Relaxed structures from a DFT study of Pt(CH3)2Cp adsorbed on Si-terminated PtSi(011) (axes b < a < c)

They can include metastable forms and reference structures, such as a clean host or a free molecule. Learned potentials proposed many of the starting structures, and made any amorphous part.

A slab (C7H11Pt49Si48), relaxed in rev-vdW-DF2 with the first 48 atoms held:
115
Lattice="13.2958 0 0 -5.9615 11.8844 0 0 0 25" pbc="T T F"
Si 6.135 1.099 6
Si 12.101 1.52 6
Si 1.321 4.07 6
Si 7.286 4.491 6
Si -3.494 7.041 6
Si 2.472 7.462 6
Si 4.988 10.012 6
Si -2.342 10.433 6
Pt 3.877 0.831 6.859
Pt 8.06 2.352 6.859
Pt -0.938 3.802 6.859
Pt 3.245 5.323 6.859
Pt 7.544 6.773 6.859
Pt -1.569 8.294 6.859
Pt 2.729 9.744 6.859
Pt 6.912 11.265 6.859
Pt 10.164 0.376 7.21
Pt 1.167 1.826 7.21
Pt 5.35 3.347 7.21
Pt 9.648 4.797 7.21
Pt 0.535 6.318 7.21
Pt 4.834 7.768 7.21
Pt -4.279 9.289 7.21
Pt 0.019 10.739 7.21
Si 7.906 0.108 8.069
Si 10.422 2.658 8.069
Si 3.091 3.079 8.069
Si 5.607 5.629 8.069
Si -1.723 6.051 8.069
Si 0.793 8.601 8.069
Si 6.758 9.022 8.069
Si -4.021 11.572 8.069
Si 4.608 0.151 9.099
Si 7.124 2.701 9.099
Si -0.206 3.122 9.099
Si 2.31 5.672 9.099
Si 8.275 6.093 9.099
Si -2.505 8.643 9.099
Si 3.461 9.065 9.099
Si 5.977 11.615 9.099
Pt 0.567 0.984 9.958
Pt 4.866 2.433 9.958
Pt 9.049 3.955 9.958
Pt 0.051 5.405 9.958
Pt 4.234 6.926 9.958
Pt 8.533 8.376 9.958
Pt -0.58 9.897 9.958
Pt 3.719 11.347 9.958
Pt 6.949 0.475 10.263
Pt 11.171 1.969 10.268
Pt 2.133 3.44 10.259
Pt 6.37 4.939 10.28
Pt -2.68 6.413 10.257
Pt 1.546 7.911 10.262
Pt 5.81 9.386 10.255
Pt -3.269 10.881 10.268
Si 2.842 1.3 11.122
Si 8.936 1.644 11.123
Si -1.975 4.271 11.115
Si 4.131 4.603 11.09
Si 6.546 7.236 11.124
Si -0.687 7.582 11.108
Si 1.691 10.217 11.124
Si 7.787 10.568 11.117
Si -0.449 1.223 12.287
Si 5.506 1.658 12.296
Si 8.011 4.209 12.298
Si 0.698 4.62 12.278
Si 3.213 7.174 12.285
Si 9.19 7.581 12.292
Si -1.592 10.141 12.288
Si 4.368 10.57 12.274
Pt 10.519 0.988 13.05
Pt 1.521 2.433 13.032
Pt 10.008 5.39 13.023
Pt 5.203 8.376 12.971
Pt 0.382 11.354 13.041
Pt 5.694 3.953 13.117
Pt 0.904 6.923 13.057
Pt -3.926 9.891 13.058
Pt 3.553 0.421 13.205
Pt 7.811 1.918 13.198
Pt -1.255 3.399 13.199
Pt 3.013 4.859 13.157
Pt -1.791 7.842 13.183
Pt 2.416 9.347 13.211
Pt 6.677 10.829 13.213
Pt 7.245 6.38 13.292
Si 4.964 6.148 14.091
Si 7.452 8.689 14.113
Si 1.278 0.187 14.184
Si 3.784 2.708 14.16
Si 9.758 3.143 14.171
Si -0.997 5.682 14.154
Si 0.139 9.094 14.168
Si 2.652 11.644 14.161
H 9.697 6.512 15.743
H -3.198 8.261 15.703
C 4.432 6.5 15.912
H 3.327 6.56 15.85
H 4.68 8.756 16.145
C 9.521 7.484 16.225
Pt 7.486 7.776 16.226
C 5.006 7.768 16.465
H 4.711 4.385 16.716
C 4.91 5.449 16.849
H -4.519 9.956 17.011
H -3.467 7.454 17.283
C 7.926 9.407 17.431
H 7.035 10.05 17.458
C 5.678 7.461 17.649
C 5.648 6.014 17.843
H 5.943 8.175 18.427
H 8.173 9.043 18.439
H 6.139 5.489 18.66

A slab (C7H11Pt49Si48), relaxed in rev-vdW-DF2 with the first 48 atoms held:
115
Lattice="13.2958 0 0 -5.9615 11.8844 0 0 0 25" pbc="T T F"
Si 6.135 1.099 6
Si 12.101 1.52 6
Si 1.321 4.07 6
Si 7.286 4.491 6
Si -3.494 7.041 6
Si 2.472 7.462 6
Si 4.988 10.012 6
Si -2.342 10.433 6
Pt 3.877 0.831 6.859
Pt 8.06 2.352 6.859
Pt -0.938 3.802 6.859
Pt 3.245 5.323 6.859
Pt 7.544 6.773 6.859
Pt -1.569 8.294 6.859
Pt 2.729 9.744 6.859
Pt 6.912 11.265 6.859
Pt 10.164 0.376 7.21
Pt 1.167 1.826 7.21
Pt 5.35 3.347 7.21
Pt 9.648 4.797 7.21
Pt 0.535 6.318 7.21
Pt 4.834 7.768 7.21
Pt -4.279 9.289 7.21
Pt 0.019 10.739 7.21
Si 7.906 0.108 8.069
Si 10.422 2.658 8.069
Si 3.091 3.079 8.069
Si 5.607 5.629 8.069
Si -1.723 6.051 8.069
Si 0.793 8.601 8.069
Si 6.758 9.022 8.069
Si -4.021 11.572 8.069
Si 4.608 0.151 9.099
Si 7.124 2.701 9.099
Si -0.206 3.122 9.099
Si 2.31 5.672 9.099
Si 8.275 6.093 9.099
Si -2.505 8.643 9.099
Si 3.461 9.065 9.099
Si 5.977 11.615 9.099
Pt 0.567 0.984 9.958
Pt 4.866 2.433 9.958
Pt 9.049 3.955 9.958
Pt 0.051 5.405 9.958
Pt 4.234 6.926 9.958
Pt 8.533 8.376 9.958
Pt -0.58 9.897 9.958
Pt 3.719 11.347 9.958
Pt 6.955 0.472 10.268
Pt 11.173 1.967 10.26
Pt 2.134 3.449 10.263
Pt 6.359 4.932 10.253
Pt -2.675 6.416 10.259
Pt 1.547 7.912 10.264
Pt 5.794 9.396 10.272
Pt -3.275 10.863 10.297
Si 2.868 1.303 11.082
Si 8.947 1.63 11.127
Si -1.971 4.272 11.118
Si 4.129 4.613 11.115
Si 6.507 7.245 11.072
Si -0.686 7.58 11.127
Si 1.7 10.211 11.121
Si 7.782 10.562 11.115
Si -0.46 1.221 12.272
Si 5.556 1.643 12.279
Si 8.069 4.17 12.277
Si 0.7 4.64 12.281
Si 3.239 7.161 12.291
Si 9.203 7.598 12.308
Si -1.59 10.125 12.293
Si 4.403 10.547 12.292
Pt 1.546 2.454 13.024
Pt 5.732 3.943 13.022
Pt 10.028 5.403 13.046
Pt 0.909 6.936 13.048
Pt 0.408 11.33 13.037
Pt 10.535 0.975 13.053
Pt 7.238 6.341 13.111
Pt 5.219 8.345 13.095
Pt 3.611 0.427 13.156
Pt 7.843 1.891 13.211
Pt -1.241 3.401 13.202
Pt 3.011 4.866 13.187
Pt -1.787 7.848 13.217
Pt 2.452 9.336 13.197
Pt -3.907 9.876 13.176
Pt 6.691 10.795 13.224
Si 1.321 0.278 13.978
Si 4.956 6.087 14.125
Si 3.832 2.718 14.153
Si 9.78 3.143 14.175
Si -0.995 5.689 14.176
Si 7.463 8.635 14.176
Si 0.164 9.093 14.173
Si 2.675 11.621 14.177
H 9.492 6.772 15.912
Pt -5.101 11.045 15.852
H 6.815 7.144 16.035
C 7.558 7.959 16.013
H 11.855 0.288 16.336
C 8.935 7.572 16.398
H 2.603 1.11 16.543
C 12.825 0.41 16.837
H -0.139 1.453 16.775
C 2.377 0.117 16.95
C 7.229 9.111 16.91
H -2.701 11.353 16.867
H 6.214 9.468 17.074
C -3.901 8.42 17.359
C 8.348 9.368 17.698
H -2.904 8.416 17.797
H 12.772 0.088 17.887
H 2.055 0.209 17.995
H -4.908 10.062 18.536

A slab (C7H11Pt49Si48), relaxed in rev-vdW-DF2 with the first 48 atoms held:
115
Lattice="13.2958 0 0 -5.9615 11.8844 0 0 0 25" pbc="T T F"
Si 6.135 1.099 6
Si 12.101 1.52 6
Si 1.321 4.07 6
Si 7.286 4.491 6
Si -3.494 7.041 6
Si 2.472 7.462 6
Si 4.988 10.012 6
Si -2.342 10.433 6
Pt 3.877 0.831 6.859
Pt 8.06 2.352 6.859
Pt -0.938 3.802 6.859
Pt 3.245 5.323 6.859
Pt 7.544 6.773 6.859
Pt -1.569 8.294 6.859
Pt 2.729 9.744 6.859
Pt 6.912 11.265 6.859
Pt 10.164 0.376 7.21
Pt 1.167 1.826 7.21
Pt 5.35 3.347 7.21
Pt 9.648 4.797 7.21
Pt 0.535 6.318 7.21
Pt 4.834 7.768 7.21
Pt -4.279 9.289 7.21
Pt 0.019 10.739 7.21
Si 7.906 0.108 8.069
Si 10.422 2.658 8.069
Si 3.091 3.079 8.069
Si 5.607 5.629 8.069
Si -1.723 6.051 8.069
Si 0.793 8.601 8.069
Si 6.758 9.022 8.069
Si -4.021 11.572 8.069
Si 4.608 0.151 9.099
Si 7.124 2.701 9.099
Si -0.206 3.122 9.099
Si 2.31 5.672 9.099
Si 8.275 6.093 9.099
Si -2.505 8.643 9.099
Si 3.461 9.065 9.099
Si 5.977 11.615 9.099
Pt 0.567 0.984 9.958
Pt 4.866 2.433 9.958
Pt 9.049 3.955 9.958
Pt 0.051 5.405 9.958
Pt 4.234 6.926 9.958
Pt 8.533 8.376 9.958
Pt -0.58 9.897 9.958
Pt 3.719 11.347 9.958
Pt 6.949 0.475 10.263
Pt 11.171 1.969 10.268
Pt 2.133 3.44 10.259
Pt 6.37 4.939 10.281
Pt -2.68 6.413 10.257
Pt 1.546 7.911 10.262
Pt 5.81 9.386 10.254
Pt -3.269 10.881 10.268
Si 2.841 1.3 11.123
Si 8.936 1.644 11.123
Si -1.975 4.271 11.115
Si 4.13 4.603 11.091
Si 6.546 7.236 11.124
Si -0.687 7.582 11.108
Si 1.69 10.217 11.124
Si 7.787 10.568 11.117
Si -0.45 1.223 12.287
Si 5.505 1.658 12.296
Si 8.01 4.209 12.298
Si 0.698 4.62 12.278
Si 3.211 7.174 12.284
Si 9.189 7.581 12.292
Si -1.593 10.142 12.288
Si 4.367 10.571 12.274
Pt 1.52 2.433 13.033
Pt 10.007 5.39 13.023
Pt 5.202 8.377 12.967
Pt 0.381 11.354 13.041
Pt 10.518 0.988 13.05
Pt 5.692 3.954 13.119
Pt 0.903 6.923 13.057
Pt -3.926 9.891 13.059
Pt 3.552 0.421 13.206
Pt 7.81 1.919 13.198
Pt -1.256 3.399 13.199
Pt 3.012 4.86 13.158
Pt -1.792 7.842 13.183
Pt 2.415 9.348 13.21
Pt 6.677 10.829 13.212
Pt 7.243 6.381 13.292
Si 4.962 6.15 14.092
Si 7.45 8.689 14.113
Si 1.277 0.187 14.185
Si 3.784 2.708 14.161
Si 9.757 3.144 14.171
Si -0.998 5.682 14.154
Si 0.138 9.094 14.169
Si 2.651 11.645 14.161
H 9.673 6.481 15.75
H -3.2 8.224 15.701
H 3.32 6.577 15.843
C 4.425 6.515 15.909
H 4.676 8.774 16.119
C 9.509 7.457 16.227
Pt 7.478 7.776 16.226
C 4.998 7.788 16.452
H 4.697 4.409 16.737
C 4.896 5.474 16.86
H -4.494 9.936 17.013
H -3.479 7.428 17.285
C 7.94 9.402 17.43
H 7.06 10.06 17.451
C 5.662 7.494 17.643
C 5.628 6.049 17.852
H 5.923 8.216 18.415
H 8.176 9.036 18.44
H 6.113 5.532 18.679

A slab (C7H11Pt49Si48), relaxed in rev-vdW-DF2 with the first 48 atoms held:
115
Lattice="13.2958 0 0 -5.9615 11.8844 0 0 0 25" pbc="T T F"
Si 6.135 1.099 6
Si 12.101 1.52 6
Si 1.321 4.07 6
Si 7.286 4.491 6
Si -3.494 7.041 6
Si 2.472 7.462 6
Si 4.988 10.012 6
Si -2.342 10.433 6
Pt 3.877 0.831 6.859
Pt 8.06 2.352 6.859
Pt -0.938 3.802 6.859
Pt 3.245 5.323 6.859
Pt 7.544 6.773 6.859
Pt -1.569 8.294 6.859
Pt 2.729 9.744 6.859
Pt 6.912 11.265 6.859
Pt 10.164 0.376 7.21
Pt 1.167 1.826 7.21
Pt 5.35 3.347 7.21
Pt 9.648 4.797 7.21
Pt 0.535 6.318 7.21
Pt 4.834 7.768 7.21
Pt -4.279 9.289 7.21
Pt 0.019 10.739 7.21
Si 7.906 0.108 8.069
Si 10.422 2.658 8.069
Si 3.091 3.079 8.069
Si 5.607 5.629 8.069
Si -1.723 6.051 8.069
Si 0.793 8.601 8.069
Si 6.758 9.022 8.069
Si -4.021 11.572 8.069
Si 4.608 0.151 9.099
Si 7.124 2.701 9.099
Si -0.206 3.122 9.099
Si 2.31 5.672 9.099
Si 8.275 6.093 9.099
Si -2.505 8.643 9.099
Si 3.461 9.065 9.099
Si 5.977 11.615 9.099
Pt 0.567 0.984 9.958
Pt 4.866 2.433 9.958
Pt 9.049 3.955 9.958
Pt 0.051 5.405 9.958
Pt 4.234 6.926 9.958
Pt 8.533 8.376 9.958
Pt -0.58 9.897 9.958
Pt 3.719 11.347 9.958
Pt 6.957 0.472 10.255
Pt 11.174 1.968 10.268
Pt 2.135 3.446 10.263
Pt 6.357 4.94 10.268
Pt -2.682 6.411 10.259
Pt 1.556 7.91 10.28
Pt 5.802 9.384 10.257
Pt -3.269 10.882 10.262
Si 2.837 1.304 11.124
Si 8.935 1.654 11.118
Si -1.973 4.271 11.122
Si 4.122 4.615 11.123
Si 6.506 7.242 11.115
Si -0.684 7.574 11.09
Si 1.732 10.207 11.124
Si 7.794 10.553 11.108
Si -0.446 1.227 12.288
Si 5.514 1.656 12.274
Si 8.031 4.193 12.287
Si 0.691 4.628 12.296
Si 3.196 7.179 12.298
Si 9.179 7.591 12.278
Si -1.603 10.144 12.284
Si 4.375 10.551 12.292
Pt 1.528 2.44 13.041
Pt 5.704 3.958 13.05
Pt 10.001 5.403 13.032
Pt 5.192 8.361 13.023
Pt 0.388 11.347 12.97
Pt 10.516 0.977 13.059
Pt 0.878 6.924 13.117
Pt -3.911 9.894 13.057
Pt 3.563 0.433 13.211
Pt 7.824 1.915 13.213
Pt -1.263 3.391 13.205
Pt 2.996 4.889 13.198
Pt 7.226 6.369 13.199
Pt -1.802 7.829 13.156
Pt 6.689 10.812 13.183
Pt 2.429 9.35 13.292
Si 0.148 9.118 14.09
Si 2.636 11.658 14.114
Si 1.285 0.18 14.169
Si 3.798 2.73 14.161
Si 9.759 3.157 14.185
Si -1.031 5.678 14.159
Si 4.943 6.114 14.171
Si 7.483 8.652 14.154
H 4.876 9.477 15.743
H 5.278 11.226 15.71
H -1.495 9.534 15.843
C -0.391 9.471 15.909
H -0.137 11.726 16.142
C 4.699 10.447 16.227
Pt 2.665 10.742 16.225
C 0.186 10.737 16.463
H -0.12 7.356 16.715
C 0.081 8.418 16.848
H 9.919 1.036 17.014
H 5.004 10.413 17.286
C 9.067 0.488 17.432
H 8.176 1.131 17.458
C 0.855 10.429 17.648
C 0.819 8.982 17.843
H 9.311 0.123 18.44
H 1.121 11.142 18.427
H 1.307 8.455 18.661

A slab (C7H11Pt49Si48), relaxed in rev-vdW-DF2 with the first 48 atoms held:
115
Lattice="13.2958 0 0 -5.9615 11.8844 0 0 0 25" pbc="T T F"
Si 6.135 1.099 6
Si 12.101 1.52 6
Si 1.321 4.07 6
Si 7.286 4.491 6
Si -3.494 7.041 6
Si 2.472 7.462 6
Si 4.988 10.012 6
Si -2.342 10.433 6
Pt 3.877 0.831 6.859
Pt 8.06 2.352 6.859
Pt -0.938 3.802 6.859
Pt 3.245 5.323 6.859
Pt 7.544 6.773 6.859
Pt -1.569 8.294 6.859
Pt 2.729 9.744 6.859
Pt 6.912 11.265 6.859
Pt 10.164 0.376 7.21
Pt 1.167 1.826 7.21
Pt 5.35 3.347 7.21
Pt 9.648 4.797 7.21
Pt 0.535 6.318 7.21
Pt 4.834 7.768 7.21
Pt -4.279 9.289 7.21
Pt 0.019 10.739 7.21
Si 7.906 0.108 8.069
Si 10.422 2.658 8.069
Si 3.091 3.079 8.069
Si 5.607 5.629 8.069
Si -1.723 6.051 8.069
Si 0.793 8.601 8.069
Si 6.758 9.022 8.069
Si -4.021 11.572 8.069
Si 4.608 0.151 9.099
Si 7.124 2.701 9.099
Si -0.206 3.122 9.099
Si 2.31 5.672 9.099
Si 8.275 6.093 9.099
Si -2.505 8.643 9.099
Si 3.461 9.065 9.099
Si 5.977 11.615 9.099
Pt 0.567 0.984 9.958
Pt 4.866 2.433 9.958
Pt 9.049 3.955 9.958
Pt 0.051 5.405 9.958
Pt 4.234 6.926 9.958
Pt 8.533 8.376 9.958
Pt -0.58 9.897 9.958
Pt 3.719 11.347 9.958
Pt 6.955 0.473 10.248
Pt 11.176 1.961 10.251
Pt 2.138 3.443 10.261
Pt 6.36 4.942 10.268
Pt -2.678 6.427 10.262
Pt 1.54 7.9 10.306
Pt 5.806 9.386 10.267
Pt -3.268 10.881 10.266
Si 2.842 1.301 11.124
Si 8.94 1.647 11.107
Si -1.97 4.266 11.066
Si 4.127 4.612 11.131
Si 6.51 7.243 11.123
Si -0.704 7.611 11.12
Si 1.711 10.213 11.114
Si 7.804 10.544 11.127
Si -0.406 1.198 12.276
Si 5.518 1.664 12.285
Si 8.032 4.193 12.287
Si 0.749 4.635 12.284
Si 3.211 7.178 12.288
Si 9.198 7.605 12.288
Si -1.586 10.145 12.303
Si 4.394 10.554 12.283
Pt 10.55 0.975 13.011
Pt 10.01 5.401 13.007
Pt 5.202 8.37 13.042
Pt 0.409 11.355 12.993
Pt 1.541 2.441 13.054
Pt -1.263 3.357 13.146
Pt 5.713 3.969 13.053
Pt -3.901 9.9 13.078
Pt 3.573 0.436 13.212
Pt 7.827 1.909 13.179
Pt 3.022 4.893 13.22
Pt 7.247 6.378 13.205
Pt 0.903 6.961 13.15
Pt -1.794 7.877 13.24
Pt 2.441 9.363 13.22
Pt 6.696 10.805 13.205
Si -1.039 5.597 13.943
Si 2.692 11.664 14.112
Si 1.294 0.175 14.188
Si 3.812 2.727 14.17
Si 9.764 3.128 14.17
Si 4.964 6.133 14.178
Si 7.481 8.656 14.189
Si 0.159 9.141 14.186
Pt -0.621 6.69 15.834
H -0.634 10.798 15.854
C -0.166 9.812 16.013
H 0.592 4.31 16.246
H 1.984 10.406 16.466
H 1.671 5.713 16.575
H -2.283 4.803 16.717
C 0.665 5.295 16.722
H -3.069 6.421 16.714
H -2.103 8.819 16.688
C 1.119 9.808 16.748
C -1.016 8.828 16.757
C -2.157 5.863 16.968
C 1.075 8.883 17.749
H 0.422 5.22 17.79
C -0.24 8.285 17.783
H -1.919 5.965 18.035
H 1.893 8.624 18.418
H -0.597 7.623 18.569

A slab (C7H11Pt49Si48), relaxed in rev-vdW-DF2 with the first 48 atoms held:
115
Lattice="13.2958 0 0 -5.9615 11.8844 0 0 0 25" pbc="T T F"
Si 6.135 1.099 6
Si 12.101 1.52 6
Si 1.321 4.07 6
Si 7.286 4.491 6
Si -3.494 7.041 6
Si 2.472 7.462 6
Si 4.988 10.012 6
Si -2.342 10.433 6
Pt 3.877 0.831 6.859
Pt 8.06 2.352 6.859
Pt -0.938 3.802 6.859
Pt 3.245 5.323 6.859
Pt 7.544 6.773 6.859
Pt -1.569 8.294 6.859
Pt 2.729 9.744 6.859
Pt 6.912 11.265 6.859
Pt 10.164 0.376 7.21
Pt 1.167 1.826 7.21
Pt 5.35 3.347 7.21
Pt 9.648 4.797 7.21
Pt 0.535 6.318 7.21
Pt 4.834 7.768 7.21
Pt -4.279 9.289 7.21
Pt 0.019 10.739 7.21
Si 7.906 0.108 8.069
Si 10.422 2.658 8.069
Si 3.091 3.079 8.069
Si 5.607 5.629 8.069
Si -1.723 6.051 8.069
Si 0.793 8.601 8.069
Si 6.758 9.022 8.069
Si -4.021 11.572 8.069
Si 4.608 0.151 9.099
Si 7.124 2.701 9.099
Si -0.206 3.122 9.099
Si 2.31 5.672 9.099
Si 8.275 6.093 9.099
Si -2.505 8.643 9.099
Si 3.461 9.065 9.099
Si 5.977 11.615 9.099
Pt 0.567 0.984 9.958
Pt 4.866 2.433 9.958
Pt 9.049 3.955 9.958
Pt 0.051 5.405 9.958
Pt 4.234 6.926 9.958
Pt 8.533 8.376 9.958
Pt -0.58 9.897 9.958
Pt 3.719 11.347 9.958
Pt 1.575 7.913 10.231
Pt 6.937 0.461 10.284
Pt 11.17 1.973 10.262
Pt 2.133 3.44 10.261
Pt 6.36 4.939 10.262
Pt -2.684 6.397 10.262
Pt 5.801 9.386 10.264
Pt -3.275 10.887 10.26
Si -0.684 7.593 11.008
Si 2.844 1.299 11.132
Si 8.93 1.64 11.118
Si 4.132 4.601 11.115
Si 6.5 7.245 11.121
Si 1.699 10.214 11.134
Si 7.784 10.563 11.114
Si -1.934 4.26 11.163
Si -0.444 1.271 12.304
Si 5.543 1.606 12.305
Si 8.043 4.193 12.303
Si 0.721 4.596 12.313
Si 3.248 7.169 12.277
Si 9.126 7.589 12.261
Si -1.597 10.132 12.295
Si 4.366 10.582 12.29
Pt 0.916 6.919 12.888
Pt 5.728 3.931 13.041
Pt 9.998 5.421 13
Pt -1.843 7.822 13.021
Pt -3.935 9.9 13.022
Pt 10.547 1.012 13.056
Pt 1.562 2.421 13.061
Pt 5.181 8.395 13.055
Pt 3.581 0.417 13.218
Pt 7.826 1.863 13.227
Pt 3.033 4.864 13.193
Pt 7.196 6.377 13.209
Pt 2.427 9.359 13.226
Pt 6.667 10.837 13.192
Pt 0.355 11.27 13.157
Pt -1.183 3.473 13.318
Si 9.763 3.122 14.1
Si 0.133 8.907 14.101
Si 1.284 0.162 14.162
Si 3.838 2.716 14.17
Si -0.962 5.862 14.244
Si 4.94 6.111 14.177
Si 7.454 8.676 14.164
Si 2.679 11.616 14.187
Pt 10.618 4.613 15.684
C -0.367 8.285 15.879
C -0.443 6.727 15.98
H -2.107 9.725 16.227
H 8.392 5.868 16.317
H 0.477 6.242 16.333
C -1.75 8.696 16.296
H 0.398 8.67 16.583
C 8.938 5.068 16.836
C -1.691 6.417 16.754
C -2.466 7.653 16.783
H 8.317 4.166 16.905
H 10.807 2.349 17.077
H -0.953 3.276 17.132
C 11.249 3.344 17.213
H -3.482 7.729 17.169
H -1.602 5.842 17.683
H 9.243 5.391 17.84
H 10.957 3.753 18.189

A slab (C7H11Pt49Si48), relaxed in rev-vdW-DF2 with the first 48 atoms held:
115
Lattice="13.2958 0 0 -5.9615 11.8844 0 0 0 25" pbc="T T F"
Si 6.135 1.099 6
Si 12.101 1.52 6
Si 1.321 4.07 6
Si 7.286 4.491 6
Si -3.494 7.041 6
Si 2.472 7.462 6
Si 4.988 10.012 6
Si -2.342 10.433 6
Pt 3.877 0.831 6.859
Pt 8.06 2.352 6.859
Pt -0.938 3.802 6.859
Pt 3.245 5.323 6.859
Pt 7.544 6.773 6.859
Pt -1.569 8.294 6.859
Pt 2.729 9.744 6.859
Pt 6.912 11.265 6.859
Pt 10.164 0.376 7.21
Pt 1.167 1.826 7.21
Pt 5.35 3.347 7.21
Pt 9.648 4.797 7.21
Pt 0.535 6.318 7.21
Pt 4.834 7.768 7.21
Pt -4.279 9.289 7.21
Pt 0.019 10.739 7.21
Si 7.906 0.108 8.069
Si 10.422 2.658 8.069
Si 3.091 3.079 8.069
Si 5.607 5.629 8.069
Si -1.723 6.051 8.069
Si 0.793 8.601 8.069
Si 6.758 9.022 8.069
Si -4.021 11.572 8.069
Si 4.608 0.151 9.099
Si 7.124 2.701 9.099
Si -0.206 3.122 9.099
Si 2.31 5.672 9.099
Si 8.275 6.093 9.099
Si -2.505 8.643 9.099
Si 3.461 9.065 9.099
Si 5.977 11.615 9.099
Pt 0.567 0.984 9.958
Pt 4.866 2.433 9.958
Pt 9.049 3.955 9.958
Pt 0.051 5.405 9.958
Pt 4.234 6.926 9.958
Pt 8.533 8.376 9.958
Pt -0.58 9.897 9.958
Pt 3.719 11.347 9.958
Pt 6.955 0.463 10.285
Pt 11.177 1.967 10.268
Pt 2.133 3.441 10.257
Pt 6.357 4.937 10.256
Pt -2.688 6.4 10.253
Pt 1.576 7.908 10.256
Pt 5.796 9.391 10.282
Pt -3.278 10.89 10.259
Si -0.68 7.589 11.026
Si 2.846 1.304 11.13
Si 8.95 1.634 11.131
Si -1.97 4.262 11.128
Si 4.127 4.606 11.124
Si 6.487 7.244 11.118
Si 1.717 10.212 11.134
Si 7.773 10.574 11.122
Si 9.175 7.564 12.22
Si -0.424 1.212 12.308
Si 5.553 1.626 12.298
Si 8.063 4.161 12.295
Si 0.723 4.603 12.306
Si 3.247 7.176 12.301
Si -1.546 10.157 12.264
Si 4.418 10.537 12.308
Pt 10.568 0.97 13.048
Pt 5.732 3.943 13.027
Pt 0.888 6.921 12.988
Pt -3.847 9.895 12.959
Pt 1.548 2.427 13.062
Pt 10.013 5.402 13.099
Pt -1.81 7.833 13.081
Pt 5.23 8.346 13.121
Pt 0.394 11.304 13.127
Pt 3.599 0.439 13.214
Pt 7.845 1.865 13.216
Pt -1.237 3.423 13.238
Pt 3.026 4.874 13.208
Pt 7.254 6.352 13.168
Pt 2.445 9.35 13.23
Pt 6.727 10.779 13.253
Si 1.322 0.138 14.14
Si -1.012 5.752 14.128
Si 0.116 9.007 14.124
Si 3.832 2.729 14.179
Si 9.774 3.127 14.173
Si 4.981 6.095 14.163
Si 7.574 8.625 14.182
Si 2.707 11.617 14.18
Pt -3.588 8.014 15.263
C -0.959 6.239 16.006
C -0.385 8.632 15.974
C -1.593 7.655 16.144
H 8.862 5.792 16.308
H -2.892 10.233 16.402
C 0.445 6.475 16.466
C 0.755 7.789 16.472
H -0.525 9.583 16.512
H -1.508 5.471 16.575
H -4.677 10.067 16.574
H 1.138 5.669 16.719
H 1.737 8.199 16.72
C -3.713 9.549 16.654
C 8.969 6.782 16.772
H 7.995 7.148 17.12
H -1.877 7.748 17.207
H 9.675 6.744 17.611
H -3.587 9.146 17.668
